Relaxed surfaces of LaRuSi (P4/nmm)

Miller indices refer to the conventional cell with roughly a = 4.2 Å, c = 7.2 Å. A slab's termination, or an adsorbate's site, needn't be the most stable one. Unless it was free, the lattice is the bulk crystal's, which may come from another functional.

A (001) slab (2 La, 2 Ru and 2 Si atoms), relaxed in RPBE:
6
Lattice="4.2802 0 0 0 4.2802 0 0 0 20.1941" pbc="T T F"
La 3.21 3.21 7.862
Si 1.07 1.07 8.896
Ru 3.21 1.07 10.097
Ru 1.07 3.21 10.097
Si 3.21 3.21 11.298
La 1.07 1.07 12.332

A (001) slab with N added as an adsorbate (4 La, 1 N, 4 Ru and 4 Si atoms), relaxed in RPBE with the first 8 atoms held:
13
Lattice="4.2802 4.2802 0 -4.2802 4.2802 0 0 0 20.1941" pbc="T T F"
La -1.07 3.21 6.612
La 3.21 3.21 6.612
Si 1.07 1.07 7.646
Si 1.07 5.35 7.646
Ru -1.07 1.07 8.847
Ru -3.21 3.21 8.847
Ru 1.07 3.21 8.847
Ru -1.07 5.35 8.847
Si -1.07 3.197 10.009
Si 3.21 3.248 10.015
La 1.223 1.294 11.261
La 0.917 5.575 11.261
N -1.07 6.817 11.655

A (001) slab with N added as an adsorbate (4 La, 1 N, 4 Ru and 4 Si atoms), relaxed in RPBE with the first 8 atoms held:
13
Lattice="4.2802 4.2802 0 -4.2802 4.2802 0 0 0 20.1941" pbc="T T F"
La -1.07 3.21 6.612
La 3.21 3.21 6.612
Si 1.07 1.07 7.646
Si 1.07 5.35 7.646
Ru -1.07 1.07 8.847
Ru -3.21 3.21 8.847
Ru 1.07 3.21 8.847
Ru -1.07 5.35 8.847
Si -1.096 3.236 10.028
Si -1.06 7.481 10.016
La 1.071 5.349 11.164
La 0.851 1.289 11.335
N -0.773 2.913 11.721
